Relaxed structures: amorphous Si59Ta30La11 oxynitride with 19% N

A learned potential made each cell by melting and quenching, and set its density. DFT then relaxed only the atoms.

A cell of the glass (La3N10O44Si16Ta9), relaxed in r2SCAN:
82
Lattice="10.6349 0 0 0 10.6349 0 0 0 10.6349" pbc="T T T"
Si 8.113 2.636 0.03
O 2.15 3.823 0.164
N 9.364 1.569 0.308
O 0.194 9.983 0.428
Si 0.251 1.013 0.524
N 6.488 0.182 0.667
Ta 6.786 5.115 0.655
Ta 1.162 5.374 0.863
La 8.415 8.985 0.909
O 6.873 2.858 1.127
O 7.538 6.815 1.189
N 1.289 7.471 1.225
O 1.141 1.404 1.824
N 10.426 4.787 1.957
O 2.953 5.796 1.986
Ta 6.013 1.312 2.211
O 5.622 5.024 2.261
O 4.498 2.478 2.389
Si 2.539 7.362 2.43
O 3.601 8.567 2.355
Ta 3.961 4.221 2.979
O 10.291 10.294 2.981
O 5.199 10.509 3.096
Si 0.518 1.031 3.27
O 8.645 8.451 3.315
O 1.958 3.811 3.435
O 7.386 1.522 3.504
Ta 0.106 4.147 3.674
Si 4.466 9.157 3.653
N 10.054 2.194 3.837
La 7.167 6.576 3.888
O 2.27 7.186 4.035
O 5.539 8.047 4.051
Si 9.597 9.415 4.192
O 1.615 0.688 4.384
O 8.677 4.415 4.438
Si 8.637 1.509 4.536
N 4.471 4.455 4.708
O 0.175 5.816 4.653
O 3.484 9.627 4.837
O 8.831 10.595 5.055
N 0.248 8.827 5.179
Ta 1.099 7.181 5.565
O 8.165 7.067 5.901
Ta 1.884 10.156 5.864
O 8.317 2.293 5.966
Si 8.754 3.892 5.952
Si 3.781 4.064 6.185
O 2.242 4.686 6.203
O 3.651 2.44 6.399
O 10.349 3.76 6.386
O 2.266 8.347 6.776
O 0.669 0.419 6.969
O 7.926 4.701 7.049
Si 0.919 4.593 7.146
O 3.27 0.016 7.345
Si 7.776 6.345 7.254
N 0.504 6.223 7.384
O 4.538 4.616 7.5
O 6.232 6.625 7.623
Si 3.99 1.479 7.658
O 5.527 1.183 7.92
La 9.576 1.073 8.213
O 1.221 3.592 8.376
Si 5.066 5.835 8.441
Ta 3.525 8.775 8.403
O 8.702 6.713 8.553
O 3.839 6.906 8.553
Si 10.302 6.685 8.784
O 3.412 2.192 9.014
O 5.207 9.427 8.993
O 8.071 9.995 9.056
O 7.49 1.998 9.268
Ta 6.462 0.228 9.371
Si 2.029 2.812 9.542
O 10.571 8.113 9.534
O 1.092 1.503 9.834
N 2.46 9.116 9.806
N 5.616 5.341 9.941
O 0.167 5.656 9.954
O 8.342 4.239 10.456
Si 1.091 8.653 10.608

A cell of the glass (La4N10O43Si16Ta8), relaxed in r2SCAN:
81
Lattice="10.6261 0 0 0 10.6261 0 0 0 10.6261" pbc="T T T"
O 9.85 6.068 0.097
Si 0.619 6.954 0.295
Ta 6.931 9.642 0.509
O 3.677 1.425 0.588
O 4.232 6.406 0.871
O 1.339 2.574 1.092
O 6.993 7.926 1.423
O 8.015 2.815 1.457
Si 2.762 2.164 1.712
N 7.352 0.223 1.784
La 10.283 3.659 1.856
O 0.767 7.168 1.893
O 3.569 3.622 2.083
O 6.122 5.602 2.314
Si 7.59 1.67 2.611
Ta 4.275 5.24 2.619
Si 6.572 7.096 2.731
N 2.713 1.294 3.126
O 0.806 4.923 3.243
Si 1.293 6.446 3.269
N 3.024 6.554 3.349
O 0.374 10.271 3.329
O 6.315 2.156 3.438
O 5.325 8.056 3.408
O 2.872 9.215 3.364
N 9.055 1.69 3.569
Si 1.965 10.543 3.708
Si 3.727 8.004 4.011
Si 9.698 0.181 4.149
N 7.499 7.039 4.132
O 4.854 4.766 4.436
O 8.464 9.734 4.406
O 0.698 7.24 4.568
La 4.565 1.693 4.741
O 8.536 4.386 4.823
Ta 6.91 8.861 5.02
O 2.057 0.052 5.331
Si 7.983 5.862 5.284
O 5.611 10.212 5.275
Ta 9.098 2.586 5.496
O 3.928 7.991 5.588
N 10.098 0.688 5.699
Si 5.201 4.848 6.037
Si 0.183 6.83 6.048
O 9.212 6.594 6.073
N 6.656 5.69 6.449
O 7.735 2.008 6.486
O 5.206 3.266 6.518
O 2.712 2.281 6.559
O 0.884 5.476 6.561
Ta 1.103 1.032 6.747
N 0.012 2.858 6.713
N 6.992 8.405 6.847
O 3.888 5.23 6.928
O 0.523 8.039 7.092
La 4.514 9.162 7.446
Si 0.484 4.245 7.552
Si 6.782 6.903 7.717
Ta 3.601 3.447 7.814
O 2.563 10.301 7.756
La 8.548 0.29 8.025
N 0.235 0.095 8.285
O 1.807 3.882 8.403
O 9.892 4.747 8.499
Ta 1.234 9.089 8.487
O 5.416 7.06 8.635
O 4.326 1.857 8.689
O 8.034 6.625 8.73
O 2.972 8.004 8.901
O 4.089 4.553 9.423
O 8.314 1.929 9.545
Si 8.894 5.501 9.498
Ta 3.709 6.334 9.751
O 8.227 9.545 9.89
O 5.509 10.539 10.046
O 0.529 8.363 10.135
Si 4.869 1.442 10.151
O 7.873 4.462 10.192
O 1.847 6.078 10.314
Si 7.522 2.897 10.504
O 5.947 2.57 10.583

A cell of the glass (La2N10O42Si17Ta8), relaxed in r2SCAN:
79
Lattice="10.4837 0 0 0 10.4837 0 0 0 10.4837" pbc="T T T"
O 6.374 2.068 0.026
Ta 5.788 6.01 0.297
O 8.802 10.357 0.536
O 0.688 9.032 0.586
O 0.345 1.621 0.657
O 7.535 5.451 0.907
O 4.4 4.962 1.089
Si 9.187 5.442 1.087
O 6.018 7.938 1.064
Ta 2.375 8.271 1.488
Si 5.827 1.796 1.561
Ta 10.267 10.288 1.63
O 4.334 2.41 1.734
O 9.844 4.04 1.705
O 5.931 0.11 1.783
Si 0.432 2.774 1.835
O 1.942 3.425 1.779
Si 3.529 3.819 2.026
O 9.308 6.725 2.172
O 4.076 8.748 2.297
N 2.106 6.692 2.416
Si 5.687 8.979 2.495
O 6.778 2.634 2.574
O 1.676 9.782 2.661
O 0.002 1.664 3.034
O 7.104 8.161 3.183
Si 8.763 7.815 3.328
N 9.545 9.366 3.277
O 3.616 4.482 3.486
Ta 3.137 6.346 4
O 3.415 0.391 4.057
Si 7.006 2.281 4.149
O 8.038 1.066 4.164
O 5.042 6.791 4.167
O 5.547 9.467 4.249
Si 2.214 9.778 4.218
Ta 9.764 0.462 4.719
O 5.598 1.692 4.687
N 2.525 8.22 4.805
Si 4.777 0.319 4.88
N 8.437 7.09 4.933
O 1.112 0.08 5.124
O 7.582 3.471 5.092
Ta 6.453 7.535 5.203
N 2.32 5.776 5.717
O 9.148 9.766 6.033
O 9.66 1.891 6.192
O 0.361 7.443 6.332
Si 2.014 7.469 6.28
O 4.293 0.358 6.44
Si 9.378 6.788 6.431
O 6.638 8.963 6.489
O 6.165 6.253 6.618
O 2.672 3.086 6.774
Ta 8.55 3.339 6.781
Si 2.557 4.738 7.05
N 9.353 5.215 7.139
Si 8.126 9.176 7.119
Ta 3.381 1.541 7.611
O 4.024 5.049 7.637
O 8.627 7.71 7.578
N 2.858 7.881 7.604
N 7.29 2.632 7.924
Si 5.393 5.797 8.02
O 1.403 4.968 8.216
O 1.915 0.895 8.438
O 8.131 10.166 8.365
O 9.9 3.254 8.59
Si 10.292 4.84 8.579
O 4.64 2.365 8.714
La 10.103 0.995 8.906
Si 3.801 8.199 8.881
Si 6.137 2.994 9.096
N 5.259 7.117 9.107
O 4.411 9.72 9.068
N 6.059 4.719 9.224
La 6.468 9.689 9.917
O 9.874 5.539 10.046
O 3.072 7.806 10.316

A cell of the glass (La4N10O43Si16Ta8), relaxed in r2SCAN:
81
Lattice="10.6261 0 0 0 10.6261 0 0 0 10.6261" pbc="T T T"
O 4.243 5.362 0.034
O 1.903 7.125 0.036
O 10.184 8.293 0.591
Ta 3.35 8.986 0.663
N 7.992 1.42 0.773
O 4.19 2.009 0.961
Si 2.648 1.634 1.112
O 2.426 0.008 1.214
O 4.951 9.845 1.305
Ta 1.216 6.595 1.834
O 10.196 5.595 2.088
O 2.986 7.783 2.082
La 4.581 5.954 2.195
Si 9.757 8.576 2.161
Si 8.361 0.79 2.273
O 2.004 2.428 2.382
O 9.401 10.141 2.414
O 8.527 7.502 2.537
N 2.23 5.23 2.587
O 7.013 0.171 2.99
Si 9.015 6.032 3.13
N 0.493 7.947 3.098
O 7.953 4.745 3.175
Ta 5.392 9.894 3.197
O 8.821 2.052 3.252
Si 2.278 3.703 3.342
N 5.542 7.986 3.512
O 4.002 0.405 3.763
O 3.89 3.769 3.799
Si 7.928 3.264 3.939
O 6.368 2.783 4.026
O 2.269 9.406 4.424
O 1.148 3.468 4.531
O 9.417 6.286 4.689
Si 1.135 8.277 4.693
Si 4.998 3.197 4.902
Si 5.757 8.069 5.2
O 8.744 3.347 5.357
O 5.501 9.744 5.371
Ta 3.092 0.156 5.502
Ta 10.546 2.435 5.59
O 1.989 7.128 5.589
N 1.217 0.859 5.662
N 10.464 8.807 5.694
N 4.192 2.006 5.832
O 5.565 4.359 5.849
N 7.311 7.961 5.881
O 4.657 7.16 5.993
O 9.394 0.749 6.136
Ta 9.01 7.33 6.253
Si 0.075 10.36 6.345
Si 3.208 7.491 6.669
N 3.202 9.209 6.844
La 7.187 10.353 7.072
O 0.202 3.088 7.25
O 8.808 5.917 7.39
Si 3.936 2.342 7.497
La 6.943 4.507 7.606
O 3.219 0.861 7.788
O 0.409 10.2 7.939
O 2.703 3.299 7.982
O 8.73 8.785 8.186
O 5.285 2.605 8.343
N 3.148 6.688 8.263
Si 3.681 9.98 8.259
O 0.501 7.493 8.546
O 5.277 10.133 8.58
O 5.856 6.092 8.665
O 7.859 1.256 8.78
Ta 1.082 3.238 9.035
Si 1.681 6.574 9.133
Ta 10.204 9.074 9.241
O 1.083 5.058 9.412
Si 4.516 6.427 9.458
O 2.775 9.529 9.515
O 9.949 2.665 9.67
Si 8.949 1.407 10.005
O 9.855 0.06 10.155
La 5.816 1.224 10.32
O 1.862 2.215 10.399
O 4.618 7.811 10.387

A cell of the glass (La2N10O42Si17Ta8), relaxed in r2SCAN:
79
Lattice="10.4837 0 0 0 10.4837 0 0 0 10.4837" pbc="T T T"
O 9.632 5.331 0.224
O 4.821 7.584 0.298
O 1.384 4.051 0.546
Si 3.938 8.944 0.501
O 4.745 2.367 0.596
Ta 6.373 6.516 0.623
Ta 8.732 1.936 0.8
O 5.23 4.918 0.858
N 0.204 1.388 1.041
O 7.235 8.145 1.234
Si 0.128 4.647 1.35
N 7.875 0.448 1.558
O 9.662 3.514 2.093
O 7.313 5.731 2.077
O 3.616 9.152 2.076
Ta 5.605 3.246 2.16
O 10.117 9.574 2.223
O 0.695 5.798 2.33
O 7.375 2.967 2.444
Ta 8.247 9.263 2.39
Si 0.286 0.562 2.491
O 1.753 0.278 3.131
O 1.545 8.118 3.228
N 9.189 7.392 3.259
Si 2.568 9.357 3.309
O 5.158 1.838 3.4
Si 0.362 7.005 3.386
O 4.944 4.412 3.533
Si 8.008 6.22 3.477
O 9.886 1.252 3.725
Ta 8.96 3.033 4.102
O 7.484 9.491 4.141
O 8.451 4.843 4.235
O 0.395 3.601 4.348
O 6.745 6.78 4.361
O 3.28 9.551 4.749
O 7.367 2.092 4.826
Si 5.772 1.803 4.946
N 0.716 6.332 4.94
O 2.724 4.418 5.006
Si 4.328 4.414 5.059
Si 1.159 4.716 5.188
O 4.734 5.846 5.745
N 5.469 0.296 5.799
Si 6.211 6.479 5.849
N 4.928 3.011 5.861
O 0.249 8.845 5.962
Ta 7.06 9.604 5.956
O 9.388 2.797 6.114
La 0.272 0.694 6.162
Si 3.817 10.239 6.164
O 3.02 1.243 6.43
Ta 0.332 7.211 6.666
O 8.475 10.401 6.684
O 0.65 4.715 6.79
O 7.127 5.47 6.765
N 6.642 7.857 6.871
Si 3.962 2.426 7.185
Si 10.132 3.529 7.379
N 3.543 9.318 7.485
O 9.163 7.042 7.572
O 3.232 3.693 7.827
Si 7.599 6.669 7.792
O 1.631 7.444 8.013
N 0.563 2.302 8.084
O 9.114 4.326 8.323
O 4.751 1.712 8.479
Si 2.315 8.907 8.464
O 1.012 10.021 8.53
N 7.359 6.1 9.425
Ta 0.674 1.136 9.562
O 9.16 1.237 9.584
Si 8.473 4.749 9.738
Si 4.231 1.246 9.963
O 2.619 1.456 9.962
La 3.25 4.284 9.957
O 2.615 8.722 10.077
O 7.757 3.471 10.391
O 4.712 10.265 10.43

A cell of the glass (La3N10O44Si16Ta9), relaxed in r2SCAN:
82
Lattice="10.6349 0 0 0 10.6349 0 0 0 10.6349" pbc="T T T"
O 4.998 5.375 0.163
Ta 4.129 10.359 0.586
O 9.895 2.425 0.948
Si 1.863 5.192 0.893
O 0.073 7.661 0.931
Si 7.546 9.466 0.902
O 5.93 9.801 0.968
Ta 9.327 6.433 1.238
O 2.533 6.632 1.269
O 3.472 1.271 1.429
O 2.82 3.929 1.386
N 0.295 4.955 1.541
N 8.499 0.083 1.558
Ta 1.795 8.516 1.63
N 7.778 7.911 1.694
Si 10.615 3.361 2.047
O 8.241 4.968 2.024
La 4.88 6.632 1.988
O 1.106 10.293 1.977
O 3.648 8.903 2.093
Si 2.982 2.579 2.26
O 1.287 2.29 2.538
Si 8.532 0.447 3.22
Si 0.895 0.656 3.254
O 7.615 1.859 3.443
O 9.79 3.449 3.438
Ta 7.925 3.755 3.443
O 1.243 7.958 3.368
Si 7.878 8.127 3.422
O 6.134 4.759 3.513
O 3.636 5.535 3.61
O 9.334 7.323 3.634
N 3.892 2.589 3.67
O 7.841 9.694 3.859
N 10.03 0.644 3.957
N 6.52 7.41 4.319
N 2.069 0.502 4.439
Si 0.156 7.514 4.489
O 5.014 10.122 4.572
Ta 4.014 4.218 4.791
Si 6.521 5.708 4.862
O 0.536 6.039 5.022
Ta 3.786 0.904 5.066
N 7.992 4.812 5.159
Si 5.503 8.671 5.261
O 2.268 4.045 5.47
O 0.001 8.582 5.652
O 5.334 5.283 5.853
O 4.215 8.027 5.917
Si 0.976 4.846 6.002
O 4.636 2.577 6.111
O 10.389 3.784 6.116
La 0.163 0.048 6.279
O 6.592 9.083 6.378
Si 8.833 4.072 6.466
O 8.192 2.604 6.684
N 3.354 0.556 6.97
N 8.665 10.597 7.442
O 1.379 5.304 7.462
O 6.307 1.096 7.757
Si 7.924 1.419 7.757
O 8.831 4.925 7.823
Ta 4.578 1.776 7.929
O 8.19 7.431 8.044
La 3.635 8.815 8.02
Ta 7.416 9.149 8.077
O 3.831 5.979 8.475
Si 2.175 6.047 8.638
O 1.84 7.59 8.604
O 6.453 5.489 8.676
Si 7.983 5.966 8.698
O 4.624 3.498 8.812
O 5.792 8.897 8.945
Si 4.971 5.061 9.23
O 8.251 1.951 9.27
O 4.35 0.644 9.57
O 0.129 0.37 9.685
O 1.804 5.133 9.923
O 8.118 9.696 10.001
O 8.681 6.064 10.178
Ta 9.316 0.928 10.492
O 2.721 9.329 10.521
